Relaxed structures from a DFT study of an O vacancy near the interface of Al2O3 on Si(001)

They can include metastable forms and reference structures, such as a clean host or a free molecule. Learned potentials proposed many of the starting structures, and made any amorphous part.

A periodic cell (Al54H4O92Si104), relaxed in r2SCAN:
254
Lattice="10.8885 0 0 0 10.8885 0 0.0498 0.3116 31.9149" pbc="T T T"
O 1.424 4.241 0.042
O 4.025 7.099 0.12
Si 0.212 5.291 0.531
Si 5.995 10.419 0.514
Si 8.355 2.575 0.568
Si 5.097 5.929 0.55
Si 10.678 0.436 0.698
Si 2.545 3.192 0.689
Si 3.03 8.253 0.735
Si 7.728 8.76 0.651
Si 1.363 6.96 1.808
Si 6.85 1.335 1.852
Si 9.548 4.166 1.886
Si 6.795 6.977 1.854
Si 9.479 9.695 1.895
Si 1.422 1.551 1.957
Si 4.087 4.341 1.981
Si 4.301 9.679 2.017
Si 2.831 0.162 3.238
Si 5.5 2.845 3.151
Si 8.193 5.594 3.171
Si 0.024 8.316 3.177
Si 10.886 2.857 3.324
Si 2.693 5.662 3.31
Si 8.194 0.139 3.355
Si 5.534 8.272 3.385
Si 6.84 4.223 4.544
Si 4.143 1.548 4.598
Si 1.37 4.253 4.643
Si 9.547 6.965 4.565
Si 1.405 9.681 4.551
Si 9.554 1.505 4.684
Si 4.091 6.962 4.673
Si 6.871 9.65 4.713
Si 5.479 5.569 5.949
Si 0.061 0.133 5.964
Si 5.481 0.172 5.983
Si 2.76 2.886 5.965
Si 8.18 2.898 5.973
Si 0.011 5.622 5.969
Si 2.738 8.346 5.977
Si 8.238 8.293 6.015
Si 1.403 1.511 7.326
Si 6.837 1.533 7.35
Si 4.12 4.238 7.323
Si 9.546 4.254 7.328
Si 6.835 6.934 7.331
Si 1.388 6.977 7.335
Si 4.106 9.699 7.329
Si 9.599 9.678 7.341
Si 2.755 0.155 8.694
Si 8.226 0.162 8.681
Si 0.021 2.877 8.673
Si 5.467 2.898 8.695
Si 2.767 5.606 8.675
Si 8.2 5.599 8.7
Si 0.05 8.335 8.708
Si 5.474 8.326 8.673
Si 4.107 1.526 10.032
Si 1.384 4.247 10.019
Si 9.559 6.985 10.039
Si 6.855 9.687 10.027
Si 9.563 1.522 10.073
Si 6.842 4.246 10.055
Si 4.126 6.963 10.051
Si 1.403 9.69 10.073
Si 0.041 0.157 11.44
Si 5.513 0.198 11.358
Si 2.718 2.864 11.372
Si 8.172 2.879 11.426
Si 0.033 5.626 11.372
Si 5.532 5.642 11.416
Si 2.754 8.307 11.414
Si 8.204 8.331 11.411
Si 4.141 4.215 12.643
Si 9.528 4.305 12.715
Si 4.17 9.704 12.662
Si 1.377 1.538 12.805
Si 6.826 1.515 12.819
Si 1.369 6.952 12.783
Si 6.895 6.995 12.838
Si 9.551 9.678 12.793
Si 2.815 5.539 13.994
Si 2.832 11.009 14.042
Si 5.41 2.913 14.115
Si 10.811 2.948 14.082
Si 5.53 8.453 14.092
Si 8.205 0.148 14.181
Si 8.264 5.61 14.223
Si 10.866 8.289 14.177
Si 4.137 7.003 15.246
Si 1.442 4.202 15.356
Si 1.42 9.7 15.373
Si 4.108 1.486 15.501
Si 9.445 1.642 15.535
Si 6.78 4.262 15.496
Si 6.842 9.742 15.63
Si 9.587 6.952 15.72
Si 0.444 0.627 16.448
Si 2.171 2.292 16.552
Si 2.67 8.16 16.615
Si 5.653 5.955 16.663
Si 5.899 0.696 16.835
Si 7.576 2.502 16.848
Si 0.537 5.806 16.779
Si 7.941 8.148 17.035
O 1.579 7.032 17.186
O 6.778 6.991 17.333
H 4.875 5.402 17.791
O 3.608 8.747 17.774
H 0.218 0.32 17.891
O 2.219 2.396 18.216
O 0.494 5.027 18.232
O 8.448 8.786 18.429
O 5.72 0.577 18.507
O 7.606 2.753 18.511
Al 1.161 3.627 19.291
Al 1.803 0.901 19.355
Al 7.233 1.108 19.423
O 1.679 10.064 19.42
O 8.914 0.572 19.506
Al 3.642 8.553 19.484
O 2.584 4.698 19.637
Al 1.218 6.079 19.749
O 0.476 2.041 19.795
O 7.888 5.574 19.788
O 5.314 7.679 19.802
O 5.532 4.658 19.884
O 2.263 7.548 20.029
Al 8.659 9.665 19.96
Al 6.262 6.241 20.07
O 10.698 7.2 20.066
Al 7.267 3.753 20.185
Al 4.857 0.628 20.412
O 3.171 1.279 20.419
Al 0.876 8.793 20.395
O 6.212 2.083 20.504
O 4.423 9.792 20.487
O 6.989 10.372 20.503
Al 9.888 1.573 20.616
O 0.337 4.675 20.599
Al 9.091 6.631 20.612
Al 3.973 4.447 20.65
O 10.2 9.639 20.827
Al 5.973 8.948 20.939
O 8.81 2.945 20.958
O 8.073 8.125 21.047
O 4.208 3.171 21.839
O 6.194 6.49 21.846
O 3.45 5.569 22.016
O 10.551 0.921 22.122
Al 3.055 1.822 22.129
O 6.912 4 22.085
O 1.392 9.173 22.146
Al 10.515 4.648 22.173
O 9.08 5.706 22.154
O 5.037 0.8 22.256
Al 5.822 2.507 22.355
O 1.701 3.088 22.382
Al 10.673 10.008 22.57
O 6.187 9.16 22.735
Al 8.382 3.09 22.838
Al 4.723 6.485 22.788
Al 8.22 8.412 22.87
O 7.382 1.656 22.997
Al 2.276 4.64 22.987
Al 6.684 10.923 23.025
Al 7.24 5.549 23.112
O 0.815 5.648 23.089
O 10.135 3.249 23.202
O 4.008 7.983 23.248
O 10.007 8.249 23.16
O 2.144 0.839 23.269
Al 0.559 1.957 23.344
O 8.362 10.168 23.332
Al 2.439 8.746 23.447
O 5.511 5.564 24.049
Al 0.053 7.01 24.001
O 7.673 7.134 23.962
O 5.344 2.736 24.158
O 8.048 4.324 24.253
Al 4.968 9.181 24.319
O 10.85 10.613 24.324
O 3.02 4.161 24.493
O 1.492 7.829 24.63
O 5.774 10.788 24.63
O 3.19 9.752 24.744
Al 4.772 4.229 24.817
Al 9.201 10.4 24.9
Al 1.993 0.391 25.031
Al 5.01 1.359 25.181
O 0.98 2.102 25.176
O 10.271 6.13 25.37
Al 8.88 5.039 25.593
O 3.343 1.524 25.655
Al 7.397 7.648 25.651
O 5.704 8.245 25.656
Al 2.29 3.117 25.844
O 8.587 8.976 25.764
O 8.567 0.55 26.22
Al 2.005 8.435 26.256
O 7.712 6.059 26.443
O 1.425 10.207 26.49
O 4.511 4.335 26.576
O 1.844 4.871 26.621
O 5.806 1.931 26.66
O 9.869 4.192 26.814
O 3.465 7.416 26.797
Al 0.275 5.726 26.947
Al 3.392 5.685 27.119
Al 7.337 1.316 27.19
O 0.796 7.5 27.221
Al 5.191 8.085 27.44
Al 8.222 9.707 27.408
O 2.723 2.837 27.737
O 7.22 8.251 27.705
Al 4.708 2.84 27.759
Al 0.392 10.821 27.795
Al 9.652 2.946 27.994
O 9.924 9.688 28.024
O 7.939 2.621 28.165
Al 7.596 6.549 28.176
O 10.606 1.496 28.339
O 5.634 6.501 28.278
O 7.051 10.848 28.254
O 4.671 9.409 28.385
O 9.42 6.855 28.534
Al 10.635 8.094 28.53
O 0.49 5.203 28.71
O 4.4 1.328 28.846
Al 1.885 4.165 28.852
O 3.304 5.24 28.892
Al 2.672 1.507 28.98
O 5.592 3.744 29.02
O 1.776 10.904 28.976
Al 5.438 10.728 29.146
O 7.943 5.193 29.298
Al 7.286 3.6 29.544
Al 4.994 5.373 29.456
Al 9.787 5.38 29.632
O 9.866 3.483 29.685
O 1.614 2.676 29.897
O 0.559 8.535 29.937
Al 10.825 2.058 30.195
Al 1.376 9.914 30.417
O 5.7 10.888 30.86
O 0.36 0.409 31.046
O 5.537 5.566 31.059
O 7.524 3.142 31.172
O 10.255 5.997 31.178
H 8.193 8.698 31.179
H 3.408 2.886 31.519
O 2.613 9.626 31.53
O 9.777 1.987 31.902

A periodic cell (Al54H4O92Si104, charge +2), relaxed in HSE06:
254
Lattice="10.8885 0 0 0 10.8885 0 0.0498 0.3116 31.9149" pbc="T T T"
O 1.466 4.261 0.015
O 4.042 7.083 0.123
Si 0.243 5.293 0.528
Si 6.004 10.418 0.538
Si 8.361 2.571 0.584
Si 5.116 5.922 0.563
Si 10.681 0.423 0.705
Si 2.564 3.193 0.681
Si 3.047 8.238 0.728
Si 7.736 8.758 0.653
Si 1.394 6.942 1.813
Si 6.821 6.963 1.848
Si 6.874 1.317 1.868
Si 1.441 1.541 1.94
Si 9.584 4.149 1.879
Si 9.492 9.675 1.899
Si 4.112 4.324 1.982
Si 4.317 9.653 2.018
Si 5.523 2.822 3.147
Si 2.849 0.144 3.218
Si 8.222 5.573 3.153
Si 0.047 8.295 3.167
Si 0.027 2.834 3.314
Si 2.72 5.637 3.307
Si 8.22 0.115 3.358
Si 5.559 8.244 3.374
Si 6.879 4.191 4.524
Si 9.581 6.929 4.543
Si 1.439 9.651 4.528
Si 4.173 1.512 4.578
Si 1.407 4.217 4.628
Si 9.594 1.473 4.672
Si 4.13 6.926 4.661
Si 6.902 9.61 4.697
Si 0.102 0.094 5.941
Si 2.797 2.844 5.94
Si 8.218 2.863 5.95
Si 5.522 5.529 5.925
Si 0.047 5.583 5.941
Si 2.773 8.312 5.948
Si 5.51 0.127 5.953
Si 8.275 8.25 5.986
Si 1.452 1.462 7.298
Si 6.88 1.475 7.303
Si 4.17 4.184 7.287
Si 9.595 4.21 7.299
Si 1.435 6.928 7.295
Si 6.886 6.884 7.3
Si 4.146 9.649 7.302
Si 9.645 9.623 7.303
Si 8.269 0.101 8.627
Si 0.073 2.826 8.634
Si 5.516 2.83 8.644
Si 2.813 5.549 8.624
Si 5.521 8.269 8.629
Si 2.8 0.103 8.665
Si 8.255 5.552 8.667
Si 0.099 8.278 8.663
Si 4.164 1.469 9.994
Si 9.614 1.451 10.007
Si 1.446 4.188 9.973
Si 6.907 4.161 9.986
Si 4.186 6.887 9.991
Si 9.631 6.924 10.005
Si 1.453 9.619 10.028
Si 6.911 9.621 9.973
Si 5.578 0.133 11.302
Si 2.777 2.806 11.329
Si 5.588 5.532 11.329
Si 0.106 5.556 11.335
Si 2.814 8.225 11.345
Si 8.248 2.809 11.359
Si 8.258 8.265 11.354
Si 0.083 10.982 11.375
Si 4.202 4.148 12.609
Si 4.233 9.624 12.575
Si 1.418 1.473 12.731
Si 9.616 4.2 12.661
Si 6.977 6.843 12.718
Si 1.458 6.873 12.735
Si 9.603 9.615 12.734
Si 6.894 1.461 12.751
Si 5.586 8.275 13.911
Si 2.852 10.918 13.92
Si 2.907 5.469 13.98
Si 8.293 0.156 14.136
Si 5.505 2.846 14.068
Si 10.906 2.877 14.061
Si 8.341 5.482 14.143
Si 0.041 8.213 14.079
Si 4.258 6.921 15.227
Si 1.568 4.092 15.343
Si 1.47 9.619 15.272
Si 4.107 1.399 15.366
Si 7.06 9.39 15.365
Si 6.845 4.192 15.484
Si 9.564 1.595 15.563
Si 9.738 6.786 15.575
Si 5.893 0.216 16.239
Si 0.554 0.523 16.432
Si 2.757 8.123 16.504
Si 2.25 2.197 16.599
Si 0.678 5.734 16.722
Si 5.799 5.928 16.663
Si 8.219 7.971 16.917
Si 7.824 2.63 16.966
O 1.686 6.988 17.07
O 6.857 1.149 17.244
O 6.969 6.944 17.276
O 3.605 8.826 17.665
H 5.061 5.386 17.819
H 0.329 0.194 17.878
O 0.594 5.037 18.207
O 8.915 8.687 18.163
O 2.276 2.32 18.258
O 7.78 2.943 18.568
Al 7.216 0.961 19.135
Al 1.13 3.64 19.325
Al 1.719 0.883 19.385
Al 3.37 8.826 19.374
O 1.812 10.004 19.434
O 8.894 0.594 19.536
O 6.994 10.076 19.457
O 0.396 2.052 19.722
O 5.259 7.682 19.748
Al 8.768 9.574 19.701
O 2.546 4.688 19.769
O 7.893 5.601 19.822
Al 1.216 6.073 19.78
O 5.541 4.684 19.93
O 5.927 1.714 20.021
O 2.251 7.575 20.007
Al 6.256 6.302 20.097
O 10.74 7.196 20.131
Al 7.359 3.862 20.177
O 4.424 10.003 20.215
Al 0.864 8.755 20.432
O 0.184 4.69 20.534
Al 5.959 9.113 20.478
O 2.886 1.301 20.645
Al 9.827 1.611 20.614
Al 4.586 0.789 20.675
Al 3.989 4.525 20.731
Al 9.162 6.561 20.668
O 10.253 9.693 20.721
O 8.214 8.115 20.879
O 8.765 2.964 21.022
O 4.135 3.156 21.856
O 6.228 6.52 21.862
O 10.525 0.941 22.077
O 6.826 3.968 22.063
O 3.504 5.685 22.095
Al 2.686 2.109 22.206
Al 10.63 4.514 22.229
O 9.102 5.626 22.21
O 1.386 9.254 22.171
O 6.395 9.373 22.177
O 5.062 0.867 22.358
O 1.512 3.412 22.36
Al 5.728 2.575 22.547
Al 10.613 10.048 22.519
Al 8.078 8.535 22.683
Al 4.784 6.654 22.827
Al 8.322 3.133 22.863
O 7.306 1.696 23.026
Al 2.261 4.843 23.065
Al 7.252 5.609 23.104
O 0.774 5.779 23.064
O 9.932 8.374 23.12
Al 6.602 10.945 23.052
O 10.054 3.178 23.329
O 2.012 1.04 23.412
O 4.084 8.178 23.358
O 8.225 10.2 23.437
Al 2.41 8.822 23.488
Al 0.251 1.74 23.637
O 7.594 7.281 23.882
Al 10.841 7.096 23.974
O 5.487 5.655 24.084
O 5.316 2.828 24.27
O 7.977 4.387 24.26
O 10.659 10.86 24.286
O 2.994 4.179 24.492
O 1.418 7.911 24.621
O 5.655 10.778 24.644
Al 4.748 9.252 24.689
Al 4.728 4.342 24.881
O 3.058 9.839 24.854
Al 9.072 10.438 24.959
Al 1.995 0.531 25.193
Al 4.997 1.419 25.25
O 10.212 6.181 25.346
O 0.93 2.133 25.381
Al 8.836 5.084 25.604
Al 7.377 7.694 25.596
O 3.344 1.607 25.752
O 5.692 8.29 25.787
Al 2.245 3.234 25.93
O 8.53 9.012 25.86
O 8.492 0.598 26.265
Al 1.904 8.477 26.289
O 7.678 6.145 26.431
O 1.291 10.261 26.496
O 4.428 4.396 26.621
O 1.803 4.978 26.559
O 5.786 1.97 26.718
O 9.816 4.248 26.828
O 3.399 7.494 26.814
Al 0.22 5.762 26.956
Al 3.312 5.763 27.184
O 0.718 7.537 27.22
Al 7.312 1.364 27.277
Al 8.158 9.723 27.514
Al 5.212 8.118 27.58
O 2.663 2.93 27.814
Al 4.652 2.881 27.801
O 7.172 8.291 27.881
Al 0.315 10.864 27.854
Al 9.63 3.01 28.037
O 9.863 9.721 28.093
O 7.919 2.679 28.215
Al 7.58 6.578 28.196
O 5.585 6.505 28.298
O 7.002 10.894 28.317
O 10.546 1.535 28.392
O 4.623 9.469 28.425
O 9.41 6.856 28.528
Al 10.589 8.124 28.555
O 0.475 5.211 28.706
O 4.341 1.37 28.871
Al 2.616 1.548 29.012
O 5.555 3.774 29.046
Al 1.852 4.202 29.025
O 3.251 5.299 28.952
O 1.74 10.935 28.975
Al 5.389 10.78 29.203
O 7.924 5.226 29.314
Al 4.955 5.394 29.491
Al 7.247 3.648 29.593
O 9.86 3.526 29.725
Al 9.773 5.406 29.656
O 0.57 8.552 29.921
O 1.573 2.675 29.971
Al 10.775 2.064 30.234
Al 1.381 9.922 30.422
O 5.675 10.931 30.901
O 0.35 0.398 31.055
O 5.552 5.56 31.072
O 7.522 3.165 31.203
O 10.284 6.021 31.186
H 8.206 8.703 31.184
H 3.433 2.902 31.509
O 2.616 9.607 31.528
O 9.769 1.969 31.907

A periodic cell (Al54H4O92Si104, charge +1, net moment 1 μB), relaxed in HSE06:
254
Lattice="10.8885 0 0 0 10.8885 0 0.0498 0.3116 31.9149" pbc="T T T"
O 1.436 4.235 0.051
O 4.028 7.076 0.13
Si 0.222 5.281 0.538
Si 5.997 10.409 0.539
Si 8.351 2.568 0.578
Si 5.103 5.913 0.564
Si 10.673 0.428 0.705
Si 2.547 3.178 0.698
Si 3.036 8.227 0.748
Si 7.728 8.749 0.662
Si 1.378 6.932 1.822
Si 6.866 1.312 1.867
Si 9.562 4.145 1.889
Si 6.806 6.956 1.855
Si 9.487 9.676 1.9
Si 1.428 1.531 1.959
Si 4.102 4.315 1.984
Si 4.31 9.648 2.026
Si 2.84 0.135 3.232
Si 5.515 2.817 3.153
Si 8.206 5.569 3.167
Si 0.036 8.293 3.175
Si 0.011 2.832 3.324
Si 2.71 5.629 3.314
Si 8.212 0.113 3.361
Si 5.55 8.24 3.385
Si 6.865 4.187 4.537
Si 1.428 9.645 4.543
Si 4.163 1.509 4.588
Si 1.395 4.214 4.637
Si 9.569 6.928 4.553
Si 9.581 1.47 4.683
Si 4.117 6.922 4.67
Si 6.896 9.609 4.704
Si 5.508 5.526 5.938
Si 0.09 0.092 5.954
Si 5.504 0.127 5.962
Si 2.786 2.842 5.951
Si 8.206 2.86 5.964
Si 0.036 5.582 5.952
Si 8.265 8.249 6
Si 2.763 8.307 5.962
Si 1.441 1.46 7.311
Si 6.868 1.476 7.321
Si 4.156 4.184 7.303
Si 9.584 4.209 7.311
Si 1.422 6.926 7.31
Si 6.874 6.883 7.313
Si 4.141 9.649 7.31
Si 9.634 9.623 7.319
Si 8.258 0.101 8.646
Si 0.061 2.825 8.648
Si 2.802 5.55 8.643
Si 5.512 8.271 8.644
Si 2.796 0.103 8.673
Si 5.503 2.833 8.662
Si 8.243 5.55 8.68
Si 0.089 8.279 8.68
Si 4.153 1.467 10.01
Si 9.604 1.453 10.027
Si 1.434 4.186 9.991
Si 6.893 4.166 10.007
Si 4.174 6.893 10.008
Si 9.613 6.926 10.018
Si 1.45 9.624 10.037
Si 6.898 9.623 9.995
Si 5.566 0.136 11.326
Si 2.768 2.805 11.347
Si 0.09 5.558 11.346
Si 8.225 2.804 11.38
Si 5.575 5.545 11.352
Si 2.807 8.235 11.363
Si 8.252 8.27 11.376
Si 0.083 10.98 11.385
Si 4.2 4.143 12.623
Si 4.223 9.628 12.606
Si 9.595 4.204 12.671
Si 1.446 6.877 12.742
Si 6.958 6.864 12.75
Si 9.604 9.626 12.747
Si 1.413 1.469 12.751
Si 6.887 1.45 12.784
Si 2.889 5.466 13.979
Si 5.59 8.309 13.963
Si 2.856 10.931 13.96
Si 5.476 2.83 14.09
Si 10.885 2.875 14.063
Si 0.031 8.214 14.091
Si 8.28 11.004 14.15
Si 8.324 5.491 14.158
Si 4.228 6.928 15.219
Si 1.532 4.107 15.34
Si 1.454 9.623 15.292
Si 4.137 1.387 15.41
Si 6.976 9.519 15.435
Si 6.821 4.197 15.483
Si 9.538 1.591 15.552
Si 9.694 6.818 15.594
Si 0.541 0.547 16.431
Si 2.719 8.1 16.517
Si 2.251 2.209 16.555
Si 5.67 11.008 16.631
Si 0.625 5.731 16.73
Si 5.776 5.944 16.654
Si 7.798 2.62 16.95
Si 8.149 8.04 16.903
O 1.645 6.973 17.102
O 6.865 1.189 17.312
O 6.935 6.961 17.287
O 3.588 8.764 17.678
H 5.031 5.404 17.806
H 0.342 0.234 17.89
O 2.263 2.34 18.228
O 0.557 5.02 18.22
O 8.868 8.7 18.187
O 7.822 2.987 18.556
Al 7.281 1.04 19.139
Al 1.186 3.625 19.296
Al 1.774 0.89 19.364
Al 3.427 8.802 19.388
O 8.961 0.641 19.526
O 1.851 10.01 19.451
O 7.028 10.167 19.525
O 2.591 4.702 19.695
Al 1.235 6.077 19.746
O 5.27 7.713 19.734
Al 8.795 9.647 19.693
O 0.465 2.049 19.782
O 7.889 5.644 19.788
O 5.557 4.689 19.899
O 2.264 7.572 20.012
O 6.04 1.787 20.128
Al 7.37 3.879 20.144
Al 6.242 6.312 20.051
O 10.737 7.199 20.105
O 4.479 9.99 20.23
Al 0.886 8.765 20.423
Al 6.03 9.112 20.494
Al 4.68 0.777 20.618
O 3 1.321 20.568
Al 9.876 1.635 20.637
O 0.315 4.673 20.582
Al 9.112 6.677 20.597
Al 4.002 4.535 20.689
O 10.278 9.718 20.74
O 8.174 8.197 20.87
O 8.798 3.002 21.003
O 4.184 3.207 21.835
O 6.2 6.534 21.826
O 6.858 3.998 22.045
O 3.468 5.668 22.069
O 9.053 5.746 22.145
O 10.512 0.975 22.152
Al 2.922 1.959 22.222
Al 10.494 4.672 22.163
O 1.405 9.213 22.163
O 6.406 9.408 22.211
O 4.978 0.913 22.361
Al 5.754 2.6 22.497
O 1.629 3.2 22.462
Al 10.675 10.059 22.555
Al 8.101 8.571 22.703
Al 8.335 3.137 22.837
Al 4.754 6.637 22.794
O 7.301 1.705 22.988
Al 2.244 4.764 23.023
Al 7.233 5.633 23.074
O 0.765 5.735 23.053
O 9.936 8.352 23.1
Al 6.612 10.957 23.085
O 10.077 3.305 23.234
O 2.075 0.909 23.341
O 4.088 8.17 23.341
Al 0.48 2.021 23.406
Al 2.409 8.787 23.489
O 8.259 10.229 23.477
O 7.58 7.298 23.869
O 5.487 5.65 24.047
Al 10.852 7.084 23.963
O 5.301 2.816 24.241
O 7.992 4.408 24.226
O 10.819 10.658 24.339
O 2.996 4.222 24.499
O 1.433 7.853 24.614
O 5.616 10.774 24.628
Al 4.736 9.23 24.688
Al 4.735 4.34 24.856
O 3.028 9.75 24.912
Al 9.178 10.399 24.973
Al 1.824 0.464 25.105
Al 4.924 1.408 25.217
O 0.909 2.181 25.224
O 10.219 6.171 25.337
Al 8.84 5.08 25.589
Al 7.384 7.694 25.587
O 3.26 1.562 25.678
O 5.701 8.291 25.787
Al 2.25 3.192 25.875
O 8.558 8.987 25.866
O 8.525 0.575 26.255
Al 1.931 8.487 26.265
O 7.682 6.14 26.418
O 1.285 10.256 26.539
O 4.461 4.386 26.603
O 1.808 4.932 26.597
O 5.756 1.935 26.681
O 9.814 4.232 26.811
O 3.418 7.473 26.808
Al 0.228 5.761 26.944
Al 7.302 1.342 27.225
Al 3.336 5.744 27.159
O 0.737 7.532 27.207
Al 8.167 9.713 27.507
Al 5.215 8.107 27.578
O 2.686 2.89 27.767
Al 4.667 2.871 27.787
O 7.175 8.285 27.88
Al 0.32 10.841 27.892
Al 9.619 2.99 28.013
O 9.859 9.709 28.115
O 7.906 2.66 28.174
Al 7.584 6.572 28.186
O 5.596 6.493 28.295
O 6.999 10.887 28.29
O 10.555 1.529 28.379
O 4.627 9.452 28.434
O 9.414 6.852 28.523
Al 10.604 8.111 28.545
O 0.464 5.208 28.695
O 4.355 1.364 28.87
Al 1.855 4.19 28.919
O 3.264 5.273 28.923
Al 2.631 1.543 29.001
O 5.567 3.761 29.035
O 1.752 10.935 29.002
Al 5.397 10.77 29.196
O 7.925 5.215 29.298
Al 4.961 5.379 29.482
Al 7.262 3.629 29.572
Al 9.773 5.395 29.645
O 9.84 3.512 29.702
O 1.576 2.695 29.923
O 0.583 8.553 29.91
Al 10.786 2.074 30.222
Al 1.383 9.921 30.438
O 5.682 10.918 30.896
O 0.351 0.408 31.055
O 5.537 5.556 31.07
O 7.52 3.154 31.188
O 10.276 6.002 31.182
H 8.196 8.691 31.192
H 3.397 2.874 31.518
O 2.602 9.603 31.556
O 9.771 1.98 31.903
